Relaxed structures: P63/mmc Mg(0001) on Pnma Sb2Se3(100)

11 cells of Mg(0001) on 2 of Sb2Se3(100), with [5-4-10] along [010]; the film is strained by +3.7% and −4.8% in the plane and +0.1% along its normal. The learned potential PET-MAD placed the film on the substrate, for up to three pairs of terminations. DFT then relaxed up to 6 Å on each side of the interface, with the rest of the substrate held and the rest of the film rigid, and the same atoms of each slab alone.

The interface (Mg55Sb32Se48), relaxed in r2SCAN+rVV10:
135
Lattice="7.983 0 0 0 11.6356 0 0 0 50.4" pbc="T T F"
Se 0.994 2.22 7.323
Se 4.985 2.22 7.323
Se 2.988 5.281 8.141
Se 6.979 5.281 8.141
Sb 2.986 0.526 8.196
Sb 6.977 0.526 8.196
Se 0.997 10.084 9.319
Se 4.989 10.084 9.319
Sb 0.992 4.043 9.385
Sb 4.984 4.043 9.385
Sb 2.988 7.879 10.302
Sb 6.979 7.879 10.302
Se 2.992 1.492 10.574
Se 6.983 1.492 10.574
Se 0.994 6.416 11.405
Se 4.985 6.416 11.405
Sb 0.993 11.212 11.648
Sb 4.984 11.212 11.648
Se 2.994 9.385 12.473
Se 6.985 9.385 12.473
Se 0.998 3.567 13.428
Se 4.989 3.567 13.428
Sb 2.994 5.378 14.207
Sb 6.985 5.378 14.207
Se 2.994 0.633 14.419
Se 6.985 0.633 14.419
Se 0.998 7.304 15.308
Se 4.989 7.304 15.308
Sb 0.998 1.996 15.589
Sb 4.989 1.996 15.589
Sb 2.994 9.64 16.308
Sb 6.985 9.64 16.308
Se 2.994 4.331 16.589
Se 6.985 4.331 16.589
Se 0.998 11.002 17.478
Se 4.989 11.002 17.478
Sb 0.998 6.258 17.69
Sb 4.989 6.258 17.69
Se 2.994 8.068 18.47
Se 6.985 8.068 18.47
Se 0.998 2.251 19.424
Se 4.989 2.251 19.424
Sb 2.994 0.44 20.203
Sb 6.985 0.44 20.203
Se 2.994 5.184 20.415
Se 6.985 5.184 20.415
Se 0.998 10.149 21.305
Se 4.989 10.149 21.305
Sb 0.998 3.822 21.585
Sb 4.989 3.822 21.585
Sb 2.994 7.814 22.305
Sb 6.985 7.814 22.305
Se 2.994 1.487 22.585
Se 6.985 1.487 22.585
Se 0.998 6.451 23.475
Se 4.989 6.451 23.475
Sb 0.998 11.196 23.687
Sb 4.989 11.196 23.687
Se 2.994 9.385 24.466
Se 6.985 9.385 24.466
Se 0.996 3.944 25.462
Se 4.957 3.785 25.603
Se 2.895 0.82 26.285
Se 6.963 0.848 26.328
Sb 7.079 5.723 26.424
Sb 3.054 5.961 26.78
Sb 0.942 2.308 27.41
Sb 2.288 10.082 27.398
Sb 7.502 10.197 27.532
Se 4.969 7.638 27.597
Sb 4.93 2.394 27.735
Se 0.984 7.251 27.88
Se 6.836 4.242 28.581
Se 3.096 4.289 28.865
Mg 4.643 8.312 30.046
Mg 0.869 4.045 30.18
Mg 0.484 10.844 30.239
Se 0.278 1.66 31.092
Se 2.538 9.532 31.111
Sb 5.436 5.85 31.304
Sb 0.207 6.574 31.272
Se 6.268 10.038 31.483
Se 4.18 1.56 31.731
Mg 6.503 0.834 32.779
Mg 3.986 10.795 32.798
Mg 1.917 1.954 33.037
Mg 4.645 3.694 33.027
Mg 6.492 8.078 33.144
Mg 1.546 8.344 33.182
Mg 1.444 5.052 33.352
Mg 3.964 6.597 33.554
Mg 7.089 5.632 35.523
Mg 0.616 0.349 35.553
Mg 3.538 1.346 35.641
Mg 6.387 2.479 35.635
Mg 2.839 9.888 35.642
Mg 5.721 10.94 35.616
Mg 1.302 3.434 35.752
Mg 4.174 4.566 35.839
Mg 2.047 6.747 35.808
Mg 7.919 8.867 35.783
Mg 5.045 7.853 35.905
Mg 5.36 1.046 38.325
Mg 0.28 2.104 38.325
Mg 3.183 3.162 38.325
Mg 6.085 4.22 38.325
Mg 1.005 5.277 38.325
Mg 3.908 6.335 38.325
Mg 6.811 7.393 38.325
Mg 1.731 8.451 38.325
Mg 4.634 9.509 38.325
Mg 7.537 10.566 38.325
Mg 2.457 11.624 38.325
Mg 0.582 0.36 40.908
Mg 3.485 1.418 40.908
Mg 6.387 2.476 40.908
Mg 1.307 3.533 40.908
Mg 4.21 4.591 40.908
Mg 7.113 5.649 40.908
Mg 2.033 6.707 40.908
Mg 4.936 7.764 40.908
Mg 7.839 8.822 40.908
Mg 2.759 9.88 40.908
Mg 5.662 10.938 40.908
Mg 5.385 1.042 43.521
Mg 0.305 2.099 43.521
Mg 3.208 3.157 43.521
Mg 6.111 4.215 43.521
Mg 1.03 5.273 43.521
Mg 3.933 6.33 43.521
Mg 6.836 7.388 43.521
Mg 1.756 8.446 43.521
Mg 4.659 9.504 43.521
Mg 7.562 10.562 43.521
Mg 2.482 11.619 43.521

The strained slab of P63/mmc Mg(0001) alone (Mg55), relaxed in r2SCAN+rVV10:
55
Lattice="7.983 0 0 0 11.6356 0 0 0 24" pbc="T T F"
Mg 5.658 0.951 6.807
Mg 0.576 2.013 6.799
Mg 3.478 3.071 6.799
Mg 6.382 4.128 6.801
Mg 1.305 5.182 6.803
Mg 4.208 6.244 6.803
Mg 7.108 7.296 6.798
Mg 2.028 8.357 6.796
Mg 4.935 9.415 6.808
Mg 7.838 10.473 6.812
Mg 2.756 11.531 6.797
Mg 0.839 0.278 9.42
Mg 3.739 1.333 9.416
Mg 6.642 2.393 9.417
Mg 1.559 3.451 9.421
Mg 4.463 4.51 9.415
Mg 7.368 5.568 9.417
Mg 2.287 6.624 9.42
Mg 5.189 7.681 9.419
Mg 0.103 8.735 9.414
Mg 3.006 9.794 9.412
Mg 5.918 10.856 9.424
Mg 5.628 0.956 12.008
Mg 0.548 2.014 12.008
Mg 3.451 3.072 12.008
Mg 6.354 4.13 12.008
Mg 1.274 5.187 12.008
Mg 4.177 6.245 12.008
Mg 7.079 7.303 12.008
Mg 1.999 8.361 12.008
Mg 4.902 9.418 12.008
Mg 7.805 10.476 12.008
Mg 2.725 11.534 12.008
Mg 0.85 0.27 14.591
Mg 3.753 1.328 14.591
Mg 6.656 2.385 14.591
Mg 1.576 3.443 14.591
Mg 4.479 4.501 14.591
Mg 7.381 5.559 14.591
Mg 2.301 6.617 14.591
Mg 5.204 7.674 14.591
Mg 0.124 8.732 14.591
Mg 3.027 9.79 14.591
Mg 5.93 10.848 14.591
Mg 5.653 0.951 17.204
Mg 0.573 2.009 17.204
Mg 3.476 3.067 17.204
Mg 6.379 4.125 17.204
Mg 1.299 5.182 17.204
Mg 4.202 6.24 17.204
Mg 7.104 7.298 17.204
Mg 2.024 8.356 17.204
Mg 4.927 9.414 17.204
Mg 7.83 10.471 17.204
Mg 2.75 11.529 17.204
